Relaxed structures from a DFT study of one CH4 molecule in amorphous Si4O5N2

They can include metastable forms, forms that only their symmetry keeps from distorting, and reference structures, such as a clean host or a free molecule. Many lattices were held, and may come from another functional. Learned potentials proposed many of the starting structures, and made any amorphous part.

A cell of the film with one added CH4 (1 C, 4 H, 20 N, 50 O and 40 Si atoms), relaxed in r2SCAN+rVV10:
115
Lattice="11.6314 -0.2561 0.1706 -0.2457 10.8403 -0.216 0.1691 -0.2202 11.2723" pbc="T T T"
H 7.312 6.184 0.03
Si 8.341 3.178 0.188
O 3.523 6.247 0.175
O 6.781 10.086 0.2
N 11.177 8.99 0.417
N 8.218 8.248 0.71
O 2.003 8.168 0.843
O 5.278 1.079 0.886
O 5.554 5.002 0.965
O 11.073 0.671 1.071
O 9.021 2.108 1.205
O 8.065 4.431 1.202
N 2.627 1.847 1.266
Si 9.778 8.514 1.356
Si 3.006 7.064 1.482
Si 0.58 8.635 1.489
Si 7.591 9.636 1.583
O 0.109 3.094 1.838
Si 4.092 1.339 1.957
Si 10.445 1.824 1.98
Si 6.786 4.955 2.008
N 10.788 7.427 2.238
Si 1.563 2.589 2.427
O 4.287 7.53 2.408
N 9.096 9.807 2.366
O 2.042 6.298 2.506
O 6.732 6.443 2.655
O 6.436 9.793 2.684
N 1.037 9.555 2.827
O 3.783 0.058 2.946
O 4.47 2.577 2.92
O 6.663 3.936 3.235
O 2.054 3.886 3.283
Si 5.384 6.921 3.448
N 1.442 1.364 3.622
N 10.218 1.402 3.616
Si 1.444 5.321 3.631
Si 2.348 -0.108 3.699
O 6.61 1.421 3.745
O 11.446 5.169 3.688
Si 10.663 6.601 3.724
Si 5.761 2.772 3.845
Si 9.629 -0.191 4.031
Si 6.728 -0.105 4.206
O 9.132 6.357 4.242
O 4.707 5.659 4.258
Si 0.345 9.403 4.418
O 5.968 7.909 4.582
Si 11.598 1.118 4.652
N -0.079 7.803 4.711
N 10.765 10.329 4.795
O 5.249 10.34 4.939
N 8.222 -0.255 5.023
N 1.842 10.069 5.119
O 1.779 5.856 5.151
N 5.361 3.227 5.439
Si 5.389 4.972 5.578
O 6.895 5.563 5.619
Si 8.477 5.803 5.628
Si 5.33 8.896 5.674
O 0.181 2.319 5.764
O 9.158 4.373 5.936
Si 0.841 6.967 5.891
O 3.847 8.422 5.966
O 9.137 1.879 6.394
Si 8.227 0.573 6.53
Si 2.555 9.263 6.469
O 6.763 1.226 6.746
Si 5.434 2.15 6.783
O 1.549 8.055 6.847
O 4.628 5.415 6.936
O 8.824 6.817 6.851
O 11.371 6.063 7.022
O 6.178 9.025 7.026
O 4.259 1.071 7.103
Si 9.118 3.314 7.138
Si 11.613 1.945 7.534
N 8.364 10.474 7.71
O 11.217 0.376 7.833
Si 10.165 6.867 7.769
O 2.985 9.946 7.906
N 10.534 3.187 8.04
O 10.371 8.476 8.047
O 1.38 2.617 8.076
N 5.372 3.112 8.156
O 7.92 3.718 8.184
Si 4.537 4.602 8.341
Si 6.887 9.759 8.289
Si 9.976 10.081 8.262
Si 4.278 0.28 8.556
O 2.993 4.599 8.762
O 10.053 5.784 8.988
N 5.925 -0.051 9.209
Si 6.628 3.572 9.204
Si 1.718 3.734 9.214
Si 10.591 4.278 9.349
O 7.392 8.566 9.268
O 0.507 4.736 9.572
N 5.631 5.021 9.601
H 8.028 6.618 9.716
O 10.183 10.322 9.855
N 3.996 1.185 10
H 8.135 4.944 10.023
O 1.46 0.246 10.463
N 7.022 2.45 10.509
O 9.708 3.523 10.505
C 8.195 5.9 10.512
Si 5.714 1.098 10.554
O 1.938 2.904 10.555
Si 7.139 8.324 10.837
Si 2.531 1.437 10.86
H 9.166 6.011 10.966
Si 11.389 10.3 10.95
Si 5.257 5.82 11.059
O 5.85 7.362 11.078

A cell of the film with one added CH4 (1 C, 4 H, 20 N, 50 O and 40 Si atoms), relaxed in r2SCAN+rVV10:
115
Lattice="11.6007 0.2662 -0.1371 0.2662 11.3805 0.1104 -0.1371 0.1104 11.2703" pbc="T T T"
O 8.352 3.085 0.295
N 5.752 4.035 0.454
O 10.582 6.406 0.518
Si 4.745 7.851 0.467
Si 4.13 3.385 0.602
O 5.86 6.69 0.601
O 3.053 4.588 0.675
Si 2.241 5.981 0.847
O 3.303 7.197 0.793
O 10.116 9.184 1.015
Si 4.363 10.631 1.112
Si 7.152 3.495 1.318
O 4.807 9.12 1.458
N 0.146 0.656 1.574
N 9.04 11.572 1.64
O 5.222 0.164 1.665
O 2.94 11.083 1.724
O 4.07 2.551 1.982
Si 11.1 5.98 1.974
Si 10.226 0.912 2.186
O 10.745 4.397 2.204
Si 9.413 10.017 2.222
N 6.686 2.198 2.29
O 8.034 4.448 2.347
N 1.232 5.933 2.293
Si 1.491 0.109 2.59
Si 5.169 1.505 2.562
Si 7.895 1.122 2.781
N 9.395 2.124 3.006
Si 9.414 3.846 2.992
O 10.166 6.83 2.978
O 10.658 10.771 3.211
N 8.704 9.095 3.441
O 1.836 1.273 3.638
H 5.461 4.521 3.609
O 1.465 10.13 3.593
O 2.163 3.858 3.797
Si 1.763 5.421 3.881
O 4.628 1.12 4.018
O 6.247 8.657 4.027
N 7.519 11.5 3.991
Si 9.697 7.881 4.094
Si 7.335 9.92 4.307
Si 11.729 10.122 4.328
O 9.64 4.408 4.499
O 3.033 6.242 4.492
Si 1.881 2.52 4.672
H 6.475 3.582 4.749
C 5.74 4.383 4.655
N 11.216 8.553 4.744
H 6.176 5.306 5.034
N 0.455 5.58 5.05
H 4.848 4.13 5.228
Si 11.06 4.465 5.278
O 8.913 7.163 5.302
N 0.372 2.725 5.428
O 11.612 11.197 5.511
Si 4.255 1.026 5.555
Si 5.869 8.464 5.612
O 4.291 8.221 5.755
N 3.103 2.281 5.885
Si 3.307 6.97 5.936
Si 0.353 7.083 5.938
N 6.749 9.87 6.007
O 3.648 11.07 6.054
O 1.85 7.567 6.355
O 5.565 0.99 6.521
O 6.59 7.257 6.469
Si 8.181 7.203 6.764
N 10.744 4.305 6.963
Si 0.058 2.6 7.138
O 3.936 5.98 7.055
Si 11.665 11.251 7.123
N 11.029 7.169 7.235
Si 6.732 11.099 7.162
O 11.059 1.407 7.45
Si 2.911 2.528 7.577
O 8.752 8.478 7.623
Si 3.116 10.947 7.588
N 8.625 5.849 7.686
O 10.765 10.058 7.715
O 1.558 10.597 7.682
O 8.231 11.566 7.677
Si 10.329 5.665 7.836
O 6.241 4.635 7.851
O 1.395 2.952 7.972
Si 4.685 5.03 8.135
Si 10.324 8.541 8.073
O 3.89 3.644 8.158
O 3.91 9.742 8.288
N 3.15 1.026 8.367
Si 7.651 4.851 8.64
N 6.327 10.652 8.852
O 8.528 3.517 8.992
Si 7.896 11.234 9.265
O 10.762 5.573 9.389
Si 4.898 10.018 9.546
O 4.667 5.675 9.642
N 10.667 8.304 9.762
O 7.757 1.225 9.982
O 8.825 10.162 10.031
Si 2.959 1.063 10.081
O 7.266 5.572 10.066
Si 8.74 2.476 10.233
O 4.967 8.569 10.27
Si 11.176 6.777 10.385
O 1.357 1.038 10.474
O 10.306 2.012 10.466
O 11.323 10.864 10.62
O 3.571 2.444 10.698
Si 10.213 9.677 10.703
N 4.091 11.04 10.706
Si 5.824 5.584 10.804
O 1.157 6.368 10.832
Si -0.097 0.725 11.089

A cell of the film with one added CH4 (1 C, 4 H, 20 N, 50 O and 40 Si atoms), relaxed in r2SCAN+rVV10:
115
Lattice="11.6007 0.2662 -0.1371 0.2662 11.3805 0.1104 -0.1371 0.1104 11.2703" pbc="T T T"
O 8.398 3.049 0.327
N 5.796 3.997 0.485
Si 4.788 7.814 0.498
Si 4.175 3.347 0.634
O 10.626 6.37 0.551
O 5.903 6.652 0.633
O 3.098 4.551 0.709
O 3.345 7.16 0.82
Si 2.285 5.943 0.877
O 10.158 9.146 1.046
Si 4.407 10.592 1.144
Si 7.197 3.457 1.349
O 4.848 9.082 1.49
N 0.191 0.619 1.606
N 9.084 11.534 1.671
O 2.984 11.045 1.756
O 5.533 11.504 1.809
O 4.115 2.51 2.012
Si 11.144 5.943 2.006
Si 10.271 0.874 2.217
O 10.788 4.361 2.235
N 6.731 2.159 2.32
N 1.276 5.897 2.324
Si 9.457 9.979 2.253
O 8.077 4.41 2.38
Si 1.535 0.072 2.622
Si 5.215 1.465 2.593
Si 7.94 1.085 2.813
N 9.44 2.087 3.038
Si 9.458 3.808 3.024
O 10.211 6.793 3.01
O 10.703 10.732 3.24
N 8.748 9.059 3.474
H 5.492 4.409 3.629
O 1.509 10.094 3.625
O 1.881 1.236 3.669
O 2.207 3.822 3.828
Si 1.807 5.385 3.912
N 7.565 11.464 4.024
O 4.674 1.082 4.05
Si 9.741 7.845 4.126
O 6.289 8.623 4.059
Si 7.379 9.884 4.339
Si 11.773 10.085 4.359
O 9.685 4.371 4.531
O 3.077 6.207 4.524
Si 1.926 2.483 4.703
C 5.776 4.341 4.68
H 6.505 3.542 4.827
N 11.261 8.516 4.776
H 6.22 5.286 4.991
N 0.5 5.544 5.082
H 4.883 4.134 5.271
Si 11.105 4.429 5.309
O 8.957 7.127 5.334
N 0.416 2.689 5.459
O 11.652 11.161 5.541
Si 4.301 0.99 5.587
Si 5.912 8.428 5.644
O 4.335 8.185 5.788
N 3.148 2.244 5.916
Si 3.351 6.934 5.968
Si 0.397 7.046 5.97
N 6.794 9.834 6.04
O 3.695 11.032 6.085
O 1.894 7.53 6.388
O 6.634 7.22 6.498
O 5.61 0.956 6.554
Si 8.224 7.166 6.796
N 10.789 4.268 6.994
O 3.98 5.943 7.087
Si 0.102 2.563 7.169
Si 6.776 11.064 7.194
Si 11.707 11.214 7.153
N 11.073 7.132 7.267
O 11.101 1.37 7.481
Si 2.956 2.491 7.608
Si 3.16 10.91 7.619
N 8.668 5.811 7.717
O 8.795 8.441 7.655
O 10.81 10.021 7.746
O 1.602 10.561 7.709
O 8.276 11.529 7.709
O 6.285 4.599 7.883
Si 10.372 5.628 7.867
O 1.44 2.914 8.004
Si 10.368 8.504 8.105
O 3.933 3.607 8.189
Si 4.729 4.994 8.167
O 3.953 9.704 8.32
N 3.194 0.989 8.398
Si 7.694 4.815 8.672
N 6.371 10.616 8.884
O 8.571 3.48 9.024
Si 7.94 11.197 9.297
O 10.802 5.535 9.42
Si 4.942 9.981 9.578
O 4.71 5.637 9.674
N 10.711 8.266 9.794
O 7.801 1.188 10.014
Si 3.003 1.025 10.112
O 7.31 5.535 10.098
O 8.869 10.125 10.063
Si 8.784 2.439 10.264
O 5.013 8.532 10.301
Si 11.219 6.739 10.416
O 1.401 0.999 10.504
O 10.35 1.975 10.497
O 3.614 2.407 10.729
Si 10.256 9.639 10.735
O 11.367 10.826 10.653
N 4.135 11.004 10.738
Si 5.868 5.546 10.836
O 1.2 6.325 10.862
Si -0.053 0.687 11.121

A cell of the film with one added CH4 (1 C, 4 H, 20 N, 50 O and 40 Si atoms), relaxed in r2SCAN+rVV10:
115
Lattice="11.6007 0.2662 -0.1371 0.2662 11.3805 0.1104 -0.1371 0.1104 11.2703" pbc="T T T"
O 8.326 3.054 0.322
N 5.744 4.036 0.475
O 10.593 6.437 0.511
Si 4.737 7.854 0.483
Si 4.125 3.38 0.62
O 5.855 6.697 0.622
O 3.046 4.582 0.68
O 3.301 7.197 0.825
Si 2.243 5.98 0.852
O 10.131 9.202 1.021
Si 4.364 10.642 1.102
Si 7.138 3.494 1.346
O 4.808 9.134 1.458
O 5.231 0.185 1.632
N 0.143 0.658 1.575
O 2.948 11.103 1.722
N 9.035 11.58 1.655
O 4.065 2.552 2.006
Si 11.106 5.981 1.959
O 10.737 4.395 2.139
Si 10.225 0.92 2.192
Si 9.419 10.023 2.231
N 6.673 2.214 2.347
N 1.235 5.933 2.294
O 8.029 4.453 2.36
Si 1.491 0.114 2.584
Si 5.161 1.493 2.574
Si 7.891 1.126 2.805
N 9.397 2.133 3.013
Si 9.429 3.855 2.971
O 10.186 6.827 2.976
O 10.657 10.785 3.231
N 8.718 9.085 3.443
O 1.832 1.275 3.637
O 1.468 10.128 3.573
O 2.163 3.861 3.789
Si 1.776 5.426 3.88
O 4.607 1.057 4.015
O 6.252 8.638 4.001
N 7.509 11.477 3.988
Si 9.716 7.875 4.093
Si 7.341 9.895 4.3
Si 11.744 10.126 4.329
O 9.707 4.461 4.447
O 3.057 6.231 4.495
Si 1.889 2.524 4.668
N 11.229 8.558 4.744
H 6.909 2.941 5.04
N 0.486 5.594 5.061
Si 11.09 4.482 5.273
O 8.94 7.152 5.304
N 0.381 2.731 5.425
Si 4.206 0.974 5.549
O 11.669 11.192 5.524
H 8.425 2.208 5.635
Si 5.884 8.418 5.584
O 4.306 8.207 5.75
N 3.121 2.288 5.875
C 7.626 2.915 5.865
Si 3.314 6.965 5.94
Si 0.366 7.095 5.944
H 8.041 3.909 6.002
N 6.769 9.812 6.002
O 3.532 11.061 6.044
O 6.6 7.197 6.421
O 1.865 7.579 6.355
O 5.49 0.871 6.536
H 7.115 2.587 6.763
Si 8.185 7.186 6.755
N 10.748 4.315 6.953
Si 0.057 2.605 7.131
O 3.933 5.975 7.066
Si 11.658 11.251 7.138
N 11.034 7.178 7.235
Si 6.715 11.026 7.17
O 11.047 1.415 7.44
Si 2.917 2.53 7.569
O 8.738 8.465 7.622
Si 3.079 10.941 7.604
N 8.632 5.851 7.706
O 10.727 10.067 7.696
O 8.207 11.528 7.674
Si 10.338 5.671 7.837
O 1.527 10.587 7.771
O 6.232 4.674 7.89
O 1.398 2.957 7.959
Si 10.311 8.546 8.068
O 3.893 3.64 8.169
Si 4.673 5.038 8.162
O 3.909 9.742 8.271
N 3.139 1.028 8.365
Si 7.649 4.87 8.67
N 6.325 10.606 8.867
O 8.52 3.533 9.028
Si 7.885 11.218 9.267
O 10.781 5.579 9.387
Si 4.88 10.002 9.547
O 4.648 5.674 9.673
N 10.673 8.315 9.755
O 7.741 1.223 9.963
O 8.827 10.164 10.042
Si 2.951 1.067 10.08
O 7.261 5.587 10.096
Si 8.722 2.47 10.249
O 4.927 8.553 10.272
Si 11.19 6.791 10.377
O 1.35 1.056 10.476
O 10.289 2.011 10.476
O 11.328 10.872 10.612
O 3.576 2.435 10.715
Si 10.22 9.683 10.705
N 4.075 11.035 10.696
Si 5.815 5.587 10.828
O 1.17 6.378 10.83
Si -0.102 0.732 11.09

A cell of the film with one added CH4 (1 C, 4 H, 20 N, 50 O and 40 Si atoms), relaxed in r2SCAN+rVV10:
115
Lattice="11.6007 0.2662 -0.1371 0.2662 11.3805 0.1104 -0.1371 0.1104 11.2703" pbc="T T T"
O 8.285 2.889 0.331
Si 4.772 7.805 0.547
N 5.732 3.969 0.601
O 10.619 6.328 0.578
O 5.862 6.622 0.681
Si 4.105 3.331 0.788
O 3.09 4.576 0.859
O 3.312 7.191 0.885
Si 2.266 5.961 0.957
O 10.156 9.104 1.098
Si 4.422 10.588 1.182
Si 7.159 3.398 1.395
O 4.878 9.082 1.527
O 5.275 0.145 1.715
N 0.183 0.543 1.654
N 9.068 11.492 1.732
O 2.998 11.018 1.806
Si 11.125 5.912 2.041
O 4.099 2.5 2.169
Si 10.264 0.824 2.27
O 10.793 4.323 2.263
Si 9.448 9.936 2.303
O 8.095 4.368 2.354
N 1.246 5.902 2.388
N 6.716 2.153 2.452
Si 5.205 1.43 2.691
Si 1.796 11.391 2.774
Si 7.931 1.05 2.88
Si 9.456 3.769 3.039
O 10.175 6.747 3.039
N 9.439 2.049 3.077
O 10.689 10.694 3.309
N 8.735 9.013 3.514
O 1.504 10.02 3.645
O 1.847 1.177 3.719
O 2.145 3.775 3.851
Si 1.775 5.343 3.959
O 4.632 0.956 4.109
O 6.276 8.568 4.053
N 7.546 11.415 4.073
Si 9.721 7.795 4.163
Si 7.359 9.829 4.363
O 9.656 4.343 4.544
Si 0.177 9.76 4.538
O 3.061 6.136 4.579
Si 1.882 2.438 4.736
N 11.239 8.466 4.81
N 0.473 5.5 5.129
Si 11.067 4.391 5.338
O 8.947 7.067 5.371
N 0.368 2.642 5.486
Si 4.233 0.92 5.642
Si 5.888 8.357 5.632
O 11.726 11.085 5.602
O 4.302 8.169 5.763
N 3.114 2.215 5.948
Si 3.326 6.921 5.994
Si 0.37 7.003 6.011
N 6.762 9.752 6.052
O 3.582 11.005 6.161
O 1.866 7.506 6.412
O 6.606 7.146 6.484
O 5.557 0.851 6.59
Si 8.192 7.114 6.821
N 10.729 4.222 7.016
O 4.002 5.998 7.136
Si 0.024 2.506 7.189
Si 6.753 10.97 7.211
Si 11.68 11.165 7.214
N 11.049 7.081 7.305
O 11.006 1.319 7.492
Si 2.882 2.484 7.636
O 8.77 8.388 7.68
Si 3.11 10.91 7.716
O 8.274 11.409 7.673
N 8.636 5.783 7.78
O 10.772 9.964 7.772
O 6.25 4.591 7.923
Si 10.343 5.58 7.908
O 1.555 10.563 7.875
O 1.353 2.838 8.037
Si 10.342 8.448 8.144
O 3.776 3.691 8.164
Si 4.693 5.004 8.204
O 3.944 9.711 8.376
N 3.172 1.008 8.466
H 5.63 1.573 8.699
Si 7.668 4.782 8.732
N 6.397 10.546 8.915
O 8.621 3.482 9.085
Si 8.015 11.061 9.272
H 6.726 2.687 9.456
O 10.813 5.488 9.45
C 5.803 2.165 9.586
Si 4.951 9.963 9.624
H 5.012 2.878 9.675
O 4.672 5.585 9.737
N 10.732 8.22 9.828
O 8.217 0.99 9.953
O 8.787 9.894 10.081
Si 2.959 1.007 10.187
O 7.261 5.45 10.175
Si 8.876 2.405 10.299
O 4.987 8.511 10.344
Si 11.227 6.691 10.448
O 1.367 0.849 10.523
H 5.851 1.541 10.477
O 10.457 2.096 10.618
O 11.212 10.849 10.666
Si 10.213 9.569 10.774
N 4.157 11.008 10.778
O 3.381 2.399 10.935
Si 5.816 5.491 10.912
O 1.205 6.286 10.915
Si -0.08 0.652 11.175

A cell of the film with one added CH4 (1 C, 4 H, 20 N, 50 O and 40 Si atoms), relaxed in r2SCAN+rVV10:
115
Lattice="11.6007 0.2662 -0.1371 0.2662 11.3805 0.1104 -0.1371 0.1104 11.2703" pbc="T T T"
O 8.319 3.233 0.295
N 5.71 4.129 0.405
Si 4.553 7.968 0.4
O 10.499 6.609 0.506
Si 4.093 3.494 0.585
O 5.584 6.736 0.571
O 3.035 4.716 0.689
O 3.09 7.368 0.698
Si 2.146 6.066 0.807
C 7.561 8.667 0.805
H 8.472 8.077 0.869
H 7.738 9.75 0.869
O 10.328 9.458 1.023
Si 4.304 10.766 1.059
Si 7.097 3.626 1.3
O 4.626 9.228 1.406
N 8.768 0.358 1.531
N 0.106 0.824 1.53
O 5.206 0.247 1.622
H 6.903 8.378 1.615
O 2.905 11.297 1.652
O 4.034 2.632 1.948
Si 11.029 6.139 1.949
Si 10.207 1.096 2.184
O 10.652 4.562 2.156
Si 9.454 10.187 2.199
N 6.64 2.329 2.282
O 7.946 4.594 2.348
N 1.158 6.051 2.259
Si 1.451 0.262 2.531
Si 5.14 1.586 2.529
Si 7.87 1.274 2.78
N 9.354 2.296 3.004
Si 9.344 4.013 2.978
O 10.125 6.996 2.969
O 10.654 10.986 3.246
N 8.75 9.291 3.451
O 1.456 10.258 3.503
O 1.773 1.409 3.603
O 2.107 3.993 3.754
Si 1.707 5.554 3.843
N 7.215 0.28 3.879
O 4.574 1.184 3.976
O 6.264 8.814 3.971
Si 9.707 8.059 4.096
Si 7.348 10.074 4.291
Si 11.755 10.277 4.301
O 2.988 6.38 4.425
O 9.597 4.583 4.478
Si 1.831 2.655 4.632
N 11.234 8.707 4.728
N 0.421 5.722 5.032
Si 11.018 4.612 5.257
O 8.909 7.346 5.295
N 0.322 2.868 5.392
Si 4.182 1.115 5.511
Si 5.857 8.59 5.548
O 11.736 11.325 5.512
O 4.276 8.345 5.666
N 3.069 2.41 5.825
Si 3.288 7.098 5.868
Si 0.339 7.223 5.928
N 6.745 9.98 5.986
O 3.518 11.194 6.006
O 1.845 7.686 6.339
O 6.557 7.371 6.399
O 5.474 1.048 6.504
Si 8.14 7.345 6.737
N 10.703 4.437 6.943
O 3.93 6.085 6.957
Si 0.019 2.732 7.102
Si 11.666 11.368 7.123
N 10.997 7.302 7.219
Si 6.696 11.201 7.153
O 11.042 1.53 7.419
O 7.92 0.333 7.545
Si 2.873 2.651 7.515
N 8.567 5.977 7.639
O 8.706 8.595 7.644
O 10.71 10.186 7.643
Si 3.067 11.069 7.566
O 6.201 4.762 7.801
Si 10.267 5.8 7.804
O 1.525 10.687 7.778
O 1.364 3.091 7.919
O 3.862 3.753 8.087
Si 4.642 5.141 8.061
Si 10.289 8.677 8.056
O 3.938 9.887 8.206
N 3.108 1.159 8.32
Si 7.59 5.006 8.615
N 6.333 10.743 8.86
O 8.463 3.678 8.992
Si 7.892 11.377 9.251
O 10.617 5.721 9.377
Si 4.866 10.144 9.51
O 4.573 5.767 9.571
N 10.678 8.465 9.743
Si 2.929 1.216 10.033
O 7.71 1.377 9.965
O 7.16 5.746 10.028
O 8.898 10.363 10.007
Si 8.692 2.631 10.222
O 4.837 8.68 10.218
O 1.336 1.262 10.442
O 10.262 2.177 10.431
Si 11.097 6.907 10.361
O 11.388 11.056 10.508
O 3.558 2.588 10.648
Si 10.291 9.87 10.674
N 4.049 11.18 10.651
Si 5.705 5.682 10.753
O 1.057 6.344 10.782
Si -0.115 0.916 11.043
H 6.994 8.612 11.091

A cell of the film with one added CH4 (1 C, 4 H, 20 N, 50 O and 40 Si atoms), relaxed in r2SCAN+rVV10:
115
Lattice="11.6342 0.0814 0.1284 0.0726 10.8882 0.2181 0.1301 0.2292 11.4062" pbc="T T T"
O 5.037 1.852 0.28
N 9.294 4.682 0.327
Si 1.473 6.447 0.333
N 11.464 3.114 0.434
O 6.741 4.939 0.519
O 7.655 2.472 0.602
N 0.698 7.983 0.628
Si 6.557 1.284 0.705
N 9.663 7.395 0.669
O 4.354 5.19 1.313
Si 9.143 8.888 1.37
Si 9.537 5.855 1.527
N 1.896 5.853 1.912
O 6.88 0.561 2.122
Si 10.952 3.355 2.1
Si 0.24 8.666 2.137
O 10.424 9.503 2.16
N 10.921 5.094 2.323
Si 3.521 6.1 2.34
O 4.104 7.673 2.318
O 7.841 8.615 2.277
O 1.293 9.873 2.467
O 8.308 6.02 2.564
O 9.467 2.985 2.736
O 0.359 2.358 2.853
Si 0.561 5.806 3.012
Si 7.813 7.37 3.313
O 3.101 0.476 3.447
O 5.377 2.154 3.436
N 11.61 7.473 3.45
Si 6.676 1.101 3.65
O 6.322 7.231 3.846
O 3.91 6.006 3.93
Si 4.719 7.464 3.863
Si 1.828 10.478 3.861
Si 4.371 1.134 4.233
O 8.023 1.687 4.323
Si 9.024 3.009 4.32
O 0.892 5.019 4.404
O 8.949 7.719 4.392
Si 0.285 2.029 4.473
N 0.499 0.323 4.682
Si 10.493 7.497 4.792
O 4.402 8.716 4.815
O 1.876 9.174 4.849
N 5.756 10.957 4.848
O 7.993 4.134 4.94
O 1.595 2.729 5.129
N 10.593 3.149 5.171
H 8.611 10.182 5.41
O 3.889 1.728 5.631
O 10.847 8.862 5.562
Si 11.428 4.673 5.714
O 10.572 6.09 5.663
Si 0.556 9.62 5.716
O 3.722 4.305 5.822
Si 5.223 9.687 5.831
Si 2.917 2.924 6.015
O 5.146 6.625 6.131
H 9.549 0.338 6.211
O 7.684 6.419 6.204
Si 7.638 4.807 6.386
C 8.754 10.56 6.421
H 7.81 0.233 6.537
O 6.44 8.848 6.509
Si 4.626 5.23 6.772
Si 6.482 7.275 6.832
O 4.208 10.203 7.041
O 0.485 4.328 7.078
H 8.929 9.724 7.094
O 0.914 9.108 7.195
N 6.132 4.46 7.284
O 8.924 4.456 7.28
O 2.551 2.797 7.571
O 3.671 5.798 7.955
Si 1.359 3.61 8.299
O 9.667 2.298 8.361
O 6.529 7.032 8.434
O 11.319 11.021 8.491
Si 3.77 10.107 8.612
Si 9.185 3.792 8.704
Si 0.575 9.612 8.678
O 5.607 2.445 8.999
Si 6.121 3.987 8.983
Si 10.094 0.924 9.071
O 0.684 2.484 9.237
O 8.82 10.962 9.242
N 4.585 8.766 9.274
N 2.118 9.964 9.258
O 10.474 4.475 9.416
O 2.057 4.57 9.422
Si 3.401 5.491 9.521
N 3.919 0.514 9.589
N 7.749 4.025 9.629
Si 6.099 8.052 9.618
O 11.279 8.676 9.727
O 7.386 8.975 9.797
N 4.962 4.874 10.014
Si 5.244 1.374 10.163
Si 7.908 10.361 10.403
O 10.651 1.13 10.594
N 2.928 6.79 10.634
N 6.632 0.499 10.714
Si 0.376 1.911 10.732
Si 2.676 10.72 10.711
Si 3.982 8.182 10.798
N 0.215 6.071 10.878
Si 10.938 4.716 10.95
N 5.522 7.401 11.107
Si 11.202 7.772 11.092
O 1.582 0.888 11.199
Si 7.966 4.164 11.341
Si 5.453 5.721 11.46
O 3.321 9.467 11.598
O 8.898 10.159 11.646

A cell of the film with one added CH4 (1 C, 4 H, 20 N, 50 O and 40 Si atoms), relaxed in r2SCAN+rVV10:
115
Lattice="11.6342 0.0814 0.1284 0.0726 10.8882 0.2181 0.1301 0.2292 11.4062" pbc="T T T"
O 5.088 1.834 0.294
N 9.279 4.723 0.313
N 11.428 3.113 0.422
Si 1.462 6.427 0.356
O 6.717 4.936 0.532
O 7.697 2.494 0.603
Si 6.622 1.287 0.699
N 9.68 7.42 0.692
N 0.716 7.957 0.689
O 4.337 5.188 1.324
Si 9.162 8.915 1.382
Si 9.534 5.875 1.53
N 1.882 5.822 1.933
O 6.95 0.557 2.113
Si 10.936 3.353 2.098
Si 0.256 8.671 2.175
O 10.448 9.525 2.171
N 10.906 5.095 2.326
O 4.066 7.679 2.319
O 7.858 8.646 2.286
Si 3.504 6.096 2.353
O 1.32 9.867 2.508
O 8.301 6.042 2.562
O 9.456 2.974 2.746
O 0.347 2.358 2.852
Si 0.541 5.805 3.028
Si 7.806 7.392 3.311
O 5.447 2.133 3.441
O 3.133 0.462 3.501
N 11.602 7.478 3.486
Si 6.736 1.062 3.653
O 6.307 7.254 3.821
O 3.912 6.016 3.937
Si 4.705 7.481 3.855
Si 1.85 10.47 3.907
Si 4.423 1.135 4.248
Si 9.033 2.956 4.334
O 8.103 1.576 4.368
O 0.877 5.013 4.415
O 8.925 7.727 4.412
Si 0.291 2.027 4.473
N 0.506 0.324 4.704
Si 10.469 7.515 4.813
O 4.41 8.731 4.818
O 7.946 4.043 4.928
O 1.863 9.165 4.897
N 5.8 10.944 4.851
O 1.617 2.715 5.109
N 10.596 3.139 5.18
O 3.947 1.769 5.633
O 10.789 8.907 5.572
Si 11.411 4.674 5.717
O 10.551 6.089 5.661
Si 0.528 9.622 5.741
O 3.679 4.338 5.826
Si 5.269 9.678 5.83
Si 2.925 2.928 6.008
O 7.62 6.346 6.138
O 5.11 6.652 6.146
Si 7.577 4.739 6.359
O 6.504 8.833 6.478
Si 4.588 5.254 6.778
Si 6.482 7.258 6.813
O 4.276 10.216 7.046
O 0.473 4.328 7.077
O 0.868 9.065 7.217
O 8.864 4.39 7.256
N 6.08 4.454 7.281
O 2.542 2.789 7.561
H 9.1 6.615 7.743
O 3.642 5.818 7.968
H 9.507 8.312 8.084
Si 1.351 3.603 8.289
H 10.719 7.012 8.289
O 9.582 2.264 8.377
O 6.526 7.031 8.419
C 9.666 7.274 8.382
O 11.342 11.063 8.422
Si 3.809 10.123 8.607
Si 9.143 3.775 8.703
Si 0.601 9.667 8.679
Si 10.089 0.894 9.033
O 5.607 2.451 9
Si 6.093 3.998 8.985
O 0.663 2.484 9.221
N 2.151 10.035 9.21
O 8.873 10.836 9.165
N 4.567 8.747 9.264
O 10.445 4.439 9.41
O 2.04 4.559 9.422
H 9.317 7.151 9.411
Si 3.376 5.49 9.53
N 3.974 0.507 9.606
N 7.72 4.054 9.63
Si 6.078 8.035 9.614
O 7.348 8.965 9.834
O 11.364 8.834 9.859
N 4.936 4.871 10.02
Si 5.292 1.376 10.169
Si 7.943 10.342 10.376
O 10.648 1.104 10.558
N 2.907 6.783 10.645
N 6.716 0.54 10.68
Si 0.355 1.91 10.715
Si 2.693 10.746 10.692
Si 3.96 8.177 10.793
Si 10.916 4.73 10.935
N 0.202 6.088 10.868
N 5.497 7.392 11.105
Si 11.225 7.809 11.125
O 1.582 0.904 11.176
Si 7.957 4.19 11.339
Si 5.43 5.716 11.467
O 3.294 9.469 11.575
O 8.925 10.16 11.631
